Relaxed structures: R-3m LiPb(01-12) on Pm-3m KZnF3(110)

4 cells of LiPb(01-12) on 3 of KZnF3(110), with [01-1-1] along [1-11]; the film is strained by −0.6% and −0.8% in the plane and +1.0% along its normal. The learned potential PET-MAD placed the film on the substrate, for up to three pairs of terminations. DFT then relaxed up to 6 Å on each side of the interface, with the rest of the substrate held and the rest of the film rigid, and the same atoms of each slab alone.

The interface (63 F, 21 K, 20 Li, 20 Pb and 21 Zn atoms), relaxed in r2SCAN+rVV10:
145
Lattice="4.0344 5.7055 0 -8.0688 5.7055 0 0 0 44.8" pbc="T T F"
F -6.051 4.292 6.588
F -2.017 4.292 6.588
F 2.018 4.292 6.588
F -0.003 2.564 7.746
K -4.035 5.515 7.664
K -0.001 5.515 7.664
F -4.037 8.27 7.746
F -0.003 8.27 7.746
K -4.035 11.221 7.664
Zn -2.019 2.871 7.804
Zn 2.015 2.871 7.804
Zn -2.019 8.576 7.804
F -6.052 6.984 8.998
F -2.017 6.984 8.998
F 2.017 6.984 8.998
F -2.02 4.135 9.346
F 2.014 4.135 9.346
F -2.02 9.84 9.346
F 0 0.022 10.593
K 0 2.811 10.62
Zn -6.052 5.703 10.589
F -4.034 5.727 10.593
Zn -2.018 5.703 10.589
F 0 5.727 10.593
Zn 2.017 5.703 10.589
K -4.035 8.517 10.62
K 0 8.517 10.62
F -2.017 1.426 12.024
F -6.052 4.279 12.024
F -2.017 4.279 12.024
F 2.017 4.279 12.024
F -6.052 7.132 12.024
F -2.017 7.132 12.024
K 0 0 13.451
F -4.034 2.853 13.451
Zn -2.017 2.853 13.451
F 0 2.853 13.451
Zn 2.017 2.853 13.451
K -4.034 5.705 13.451
K 0 5.706 13.451
F -4.034 8.558 13.451
Zn -2.017 8.558 13.451
F -2.017 1.426 14.877
F -6.052 4.279 14.877
F -2.017 4.279 14.877
F 2.017 4.279 14.877
F -6.052 7.132 14.877
F -2.017 7.132 14.877
F 0 0 16.304
K -4.034 2.853 16.304
K 0 2.853 16.304
Zn -6.052 5.705 16.304
F -4.034 5.705 16.304
Zn -2.017 5.706 16.304
F 0 5.706 16.304
Zn 2.017 5.706 16.304
K -4.034 8.558 16.304
F -2.017 1.426 17.73
F -6.052 4.279 17.73
F -2.017 4.279 17.73
F 2.017 4.279 17.73
F -6.052 7.132 17.73
F -2.017 7.132 17.73
K 0 0 19.156
F -4.034 2.853 19.156
Zn -2.017 2.853 19.156
F 0 2.853 19.156
Zn 2.017 2.853 19.156
K -4.034 5.705 19.156
K 0 5.706 19.156
F -4.034 8.558 19.156
Zn -2.017 8.558 19.156
F -2.017 1.426 20.583
F -6.052 4.279 20.583
F -2.017 4.279 20.583
F 2.017 4.279 20.583
F -6.052 7.132 20.583
F -2.017 7.132 20.583
K 0.001 2.819 21.928
Zn -6.055 5.647 22.029
F -4.029 5.709 21.998
Zn -1.995 5.731 22.011
F 0.006 5.749 21.96
Zn 2.019 5.714 21.989
K -4.004 8.54 21.973
F -4.028 11.368 22.002
K -0.007 8.537 22.072
F -1.947 4.219 23.334
F 1.926 4.201 23.281
F -6.109 6.976 23.517
F -1.931 7.087 23.539
F 2.014 7.061 23.506
F -1.958 9.915 23.523
F -4.138 8.43 24.621
Zn 1.988 2.836 24.731
K -4.005 5.709 24.662
F 0.015 2.566 24.771
Zn -1.842 2.94 24.848
K 0.063 5.725 24.79
K -4.124 11.233 24.826
F -3.73 2.796 25.136
Zn -2.114 8.527 25.168
F 1.827 4.194 26.034
F -2.076 4.624 26.074
Li -3.459 3.526 26.896
F -3.952 10.438 27.244
Li 2.597 3.892 27.646
Li -1.664 5.62 27.614
Pb -2.126 8.667 27.942
Pb -4.488 6.15 28.203
Pb -0.56 3.095 28.345
Pb 1.178 6.538 28.322
Li -7.56 5.97 28.385
Pb -2.582 4.596 30.492
Pb -6.414 7.558 30.518
Li -5.541 4.575 30.653
Li 0.549 4.661 30.692
Li -3.386 7.51 30.657
Li -1.409 1.665 30.834
Pb -0.475 7.455 30.788
Pb -4.501 10.283 30.81
Li 0.28 0.528 33.261
Li -3.755 3.381 33.261
Pb -0.729 3.381 33.261
Li 2.297 3.381 33.261
Pb -4.763 6.234 33.261
Li -1.737 6.234 33.261
Pb 1.288 6.234 33.261
Pb -2.746 9.086 33.261
Li -1.743 1.964 35.721
Li -5.777 4.817 35.721
Li 0.275 4.817 35.721
Li -3.76 7.67 35.721
Pb 1.284 1.963 35.807
Pb -2.751 4.815 35.807
Pb 3.301 4.815 35.807
Pb -0.733 7.668 35.807
Li 0.275 0.54 38.267
Li -3.759 3.393 38.267
Pb -0.735 3.394 38.26
Li 2.292 3.393 38.267
Pb -4.769 6.247 38.26
Li -1.742 6.246 38.267
Pb 1.282 6.247 38.26
Pb -2.752 9.1 38.26

The strained slab of R-3m LiPb(01-12) alone (20 Li and 20 Pb atoms), relaxed in r2SCAN+rVV10:
40
Lattice="4.0344 5.7055 0 -8.0688 5.7055 0 0 0 23.04" pbc="T T F"
Li -3.482 3.101 6.5
Pb -0.442 3.102 6.509
Pb -4.488 5.94 6.506
Pb 1.564 5.941 6.508
Li -7.521 5.952 6.494
Li -1.467 5.956 6.509
Li -5.501 8.81 6.491
Pb -2.46 8.807 6.507
Pb -6.425 7.323 8.945
Pb -4.407 10.169 8.947
Li -1.357 1.596 9.041
Li -5.402 4.46 9.04
Pb -2.391 4.465 8.953
Li 0.657 4.455 9.039
Li -3.375 7.298 9.039
Pb -0.371 7.324 8.953
Li -3.462 3.085 11.533
Pb -0.436 3.085 11.533
Li -7.496 5.938 11.533
Pb -4.47 5.938 11.533
Li -1.444 5.938 11.533
Pb 1.581 5.938 11.533
Li -5.479 8.791 11.533
Pb -2.453 8.791 11.533
Li -1.45 1.668 13.992
Li -5.484 4.521 13.992
Li 0.568 4.521 13.992
Li -3.467 7.374 13.992
Pb -2.458 4.519 14.079
Pb -6.492 7.372 14.079
Pb -0.441 7.372 14.079
Pb -4.475 10.225 14.079
Li -3.466 3.097 16.538
Pb -0.442 3.099 16.531
Li -7.501 5.95 16.538
Pb -4.476 5.951 16.531
Li -1.449 5.95 16.538
Pb 1.575 5.951 16.531
Li -5.484 8.803 16.538
Pb -2.459 8.804 16.531
